Relaxed surfaces of Ag3LiS2Te2Cs4 (P2)

Miller indices refer to the conventional cell with roughly a = 6.6 Å, b = 6.6 Å, c = 8.0 Å, beta = 89.8°. A slab's termination, or an adsorbate's site, needn't be the most stable one. Unless it was free, the lattice is the bulk crystal's, which may come from another functional.

A (001) slab (6 Ag, 8 Cs, 2 Li, 4 S and 4 Te atoms), relaxed in r2SCAN+rVV10:
24
Lattice="6.6105 0 0 0 6.625 0 0 0 30.1535" pbc="T T F"
Cs 6.589 4.986 7.976
Cs 3.355 1.622 8.158
S 0.048 1.709 9.463
Te 3.273 4.937 9.454
Ag 5.14 3.307 10.943
Ag 1.421 6.582 10.945
Ag 5.185 6.561 10.942
Li 1.405 3.266 10.951
Te 3.296 1.607 12.399
S 0.065 4.838 12.474
Cs 3.345 4.92 13.734
Cs 6.606 1.567 13.917
Cs 6.606 4.891 16.237
Cs 3.345 1.538 16.419
S 0.065 1.62 17.68
Te 3.296 4.851 17.754
Li 1.405 3.193 19.203
Ag 5.14 3.152 19.21
Ag 1.421 6.502 19.209
Ag 5.185 6.523 19.211
Te 3.273 1.521 20.699
S 0.048 4.75 20.691
Cs 3.355 4.837 21.996
Cs 6.589 1.472 22.178

A (011) slab (9 Ag, 12 Cs, 3 Li, 6 S and 6 Te atoms), relaxed in r2SCAN+rVV10 with the first 12 atoms held:
36
Lattice="6.625 0 0 -0.0555 10.354 0 0 0 30.2615" pbc="T T F"
Cs 1.684 0.317 13.278
Te 4.962 5.213 13.489
Ag 0 7.523 14.029
Ag 3.313 7.511 14.014
S 4.883 9.613 14.243
Cs 1.658 4.283 14.323
Cs 5.022 2.278 15.987
S 1.742 7.348 16.123
Li 3.313 9.336 16.214
Ag 0 9.36 16.243
Te 1.718 1.286 16.746
Cs 4.997 6.204 16.984
Te 5.661 0.756 7.835
Cs 1.621 4.989 7.994
Cs 2.3 9.244 8.087
Ag 5.046 3.261 8.452
S 4.861 5.522 9.108
Ag 0.756 1.872 9.493
Cs 5.065 8.499 10.808
S 1.788 3.217 11.116
Ag 6.564 5.123 11.074
Li 3.388 5.209 11.063
Te 1.7 7.429 11.51
Cs 4.855 1.953 11.797
Cs 1.707 4.603 18.377
Te 4.976 9.374 18.711
Ag 0.17 1.209 19.145
Ag 3.347 1.281 19.132
S 4.795 3.479 19.532
Cs 1.664 8.384 19.756
Ag 0.164 3.329 21.039
S 1.75 1.171 21.239
Li 2.992 3.216 21.225
Cs 4.933 6.498 21.575
Te 1.62 5.319 22.206
Cs 5.085 0.569 22.32

A (102) slab (9 Ag, 12 Cs, 3 Li, 6 S and 6 Te atoms), relaxed in r2SCAN+rVV10 with the first 16 atoms held:
36
Lattice="6.6105 0 0 0 15.4144 0 0 0 28.0255" pbc="T T F"
Cs 6.605 10.922 11.615
S 0.062 3.342 11.993
Te 3.282 11.652 12.89
Cs 3.331 4.039 12.985
Ag 1.44 13.816 13.258
Ag 5.173 13.816 13.258
Cs 3.331 8.178 13.53
Te 3.282 0.566 13.625
S 0.062 8.875 14.522
Cs 6.605 1.296 14.9
Cs 6.605 5.251 15.04
Li 1.401 10.98 14.97
Ag 5.154 10.98 14.97
S 0.062 13.086 15.418
Te 3.282 5.981 16.315
Cs 3.331 13.783 16.41
Cs 6.574 0.933 7.975
Te 3.264 1.758 9.132
Te 3.373 6.128 9.87
Cs 3.32 13.626 9.921
Ag 4.969 3.805 10.126
Ag 1.695 3.886 10.093
S 0.042 14.504 11.043
Cs 0.052 6.882 11.223
Ag 5.007 1.104 11.384
Li 1.395 1.143 11.454
Ag 1.453 8.243 16.72
Ag 5.223 8.267 16.696
Te 3.323 10.322 17.227
Cs 3.393 2.476 17.628
S 0.094 3.493 17.946
Ag 5.333 5.602 18.095
Li 1.279 5.524 18.252
Cs 0.019 11.187 18.467
S 0.133 7.584 18.918
Cs 3.425 7.913 19.981

A (100) slab (12 Ag, 16 Cs, 4 Li, 8 S and 8 Te atoms), relaxed in r2SCAN+rVV10 with the first 20 atoms held:
48
Lattice="7.9693 0 0 0 13.221 0 0 0 29.6297" pbc="T T F"
Cs 2.739 3.279 13.142
Cs 2.739 9.89 13.142
Cs 5.125 0.006 13.151
Te 6.594 3.328 13.175
S 1.53 6.549 13.234
Cs 5.125 6.616 13.151
Te 6.594 9.939 13.175
S 1.53 13.159 13.234
Ag 0.069 1.456 14.815
Li 0.069 5.209 14.815
Ag 0.069 8.067 14.815
Li 0.069 11.82 14.815
S 6.577 6.549 16.396
S 6.577 13.159 16.396
Cs 2.983 0.006 16.479
Te 1.514 3.328 16.455
Cs 5.368 3.279 16.488
Cs 2.983 6.616 16.479
Te 1.514 9.939 16.455
Cs 5.368 9.89 16.488
Cs 1.059 0.031 8.057
Li 7.905 5.029 8.567
Ag 7.872 7.966 9.157
Te 1.554 9.946 9.526
Cs 5.361 10.229 9.485
Cs 5.296 2.909 9.594
Te 1.49 3.292 9.613
S 6.337 6.252 9.595
Cs 3.08 6.591 9.879
S 6.462 13.179 10.063
Ag 0.043 5.151 11.448
Ag 0.158 11.753 11.437
Ag 0.125 1.428 11.462
Ag 0.192 8.132 11.846
Ag 7.915 1.521 17.783
Ag 7.95 5.143 18.193
Ag 0.014 8.039 18.168
Ag 0.095 11.762 18.182
S 1.646 6.569 19.567
Cs 5.027 13.201 19.751
Cs 2.812 9.52 20.036
Te 6.618 9.903 20.017
S 1.771 12.863 20.034
Te 6.553 3.336 20.103
Cs 2.746 3.619 20.145
Ag 0.236 1.356 20.473
Li 0.203 11.639 21.063
Cs 7.048 6.641 21.573

A (102) slab (18 Ag, 24 Cs, 6 Li, 12 S and 12 Te atoms), relaxed in r2SCAN+rVV10 with the first 28 atoms held:
72
Lattice="6.6105 0 0 0 30.8287 0 0 0 26.6552" pbc="T T F"
Ag 1.44 9.743 11.615
Ag 5.173 9.743 11.615
Ag 1.44 25.158 11.615
Ag 5.173 25.158 11.615
Cs 3.331 4.105 11.887
Cs 3.331 19.52 11.887
Te 3.282 11.908 11.982
Te 3.282 27.322 11.982
S 0.062 4.803 12.88
S 0.062 20.217 12.88
Li 1.401 6.908 13.328
Ag 5.154 6.908 13.328
Cs 6.605 12.638 13.258
Li 1.401 22.322 13.328
Ag 5.154 22.322 13.328
Cs 6.605 28.052 13.258
Cs 6.605 1.178 13.398
Cs 6.605 16.593 13.398
S 0.062 9.013 13.776
S 0.062 24.428 13.776
Te 3.282 1.908 14.673
Te 3.282 17.323 14.673
Cs 3.331 9.71 14.768
Cs 3.331 25.125 14.768
Ag 1.44 4.072 15.04
Ag 5.173 4.072 15.04
Ag 1.44 19.487 15.04
Ag 5.173 19.487 15.04
Cs 0.243 27.06 6.059
Te 3.59 28.787 6.65
Cs 0.052 17.029 7.793
Cs 3.369 24.507 8.079
Te 3.354 18.903 8.288
Ag 1.763 29.684 8.28
Cs 3.409 10.032 8.36
Ag 5.412 29.531 8.39
S 0.207 25.79 9.14
S 0.113 10.352 9.397
Cs 6.598 21.081 9.597
Cs 0.011 6.885 9.777
Ag 4.973 27.227 9.85
Li 1.277 12.418 10.038
Li 1.334 27.636 10.016
Ag 5.295 12.412 10.186
S 0.102 14.462 10.208
S 0.329 30.045 10.176
Cs 3.384 15.633 10.572
Cs 3.549 0.139 11.038
Te 3.315 7.544 11.103
Te 3.31 23.073 11.226
Te 3.31 6.158 15.429
Te 3.315 21.686 15.552
Cs 3.549 29.091 15.617
Cs 3.384 13.597 16.083
S 0.102 14.769 16.447
Ag 5.295 16.819 16.469
S 0.329 30.014 16.479
Li 1.334 1.594 16.639
Li 1.277 16.812 16.617
Ag 4.973 2.004 16.806
Cs 0.011 22.346 16.878
Cs 6.598 8.149 17.059
S 0.113 18.878 17.258
S 0.207 3.44 17.515
Cs 3.409 19.198 18.295
Ag 5.412 30.528 18.265
Te 3.354 10.327 18.368
Ag 1.763 30.375 18.375
Cs 3.369 4.723 18.577
Cs 0.052 12.201 18.862
Te 3.59 0.443 20.005
Cs 0.243 2.171 20.596

A (001) slab (9 Ag, 12 Cs, 3 Li, 6 S and 6 Te atoms), relaxed in r2SCAN+rVV10 with the first 12 atoms held:
36
Lattice="6.6105 0 0 0 6.625 0 0 0 38.1226" pbc="T T F"
Cs 6.605 4.886 16.159
Cs 3.331 1.547 16.38
S 0.062 1.631 17.589
Te 3.282 4.851 17.628
Li 1.401 3.201 19.061
Ag 5.154 3.201 19.061
Ag 1.44 6.514 19.061
Ag 5.173 6.514 19.061
Te 3.282 1.552 20.495
S 0.062 4.772 20.533
Cs 3.331 4.856 21.743
Cs 6.605 1.517 21.963
Cs 6.586 5 7.907
Cs 3.352 1.634 8.079
S 0.046 1.72 9.382
Te 3.273 4.949 9.383
Li 1.4 3.275 10.875
Ag 5.137 3.304 10.868
Ag 1.42 6.6 10.867
Ag 5.183 6.578 10.869
Te 3.291 1.619 12.329
S 0.06 4.848 12.39
Cs 3.342 4.933 13.643
Cs 6.6 1.57 13.843
Cs 6.6 4.833 24.279
Cs 3.342 1.47 24.48
S 0.06 1.555 25.733
Te 3.291 4.784 25.794
Li 1.4 3.128 27.247
Ag 5.137 3.099 27.255
Ag 1.42 6.428 27.256
Ag 5.183 6.45 27.253
Te 3.273 1.454 28.74
S 0.046 4.683 28.741
Cs 3.352 4.769 30.044
Cs 6.586 1.403 30.216
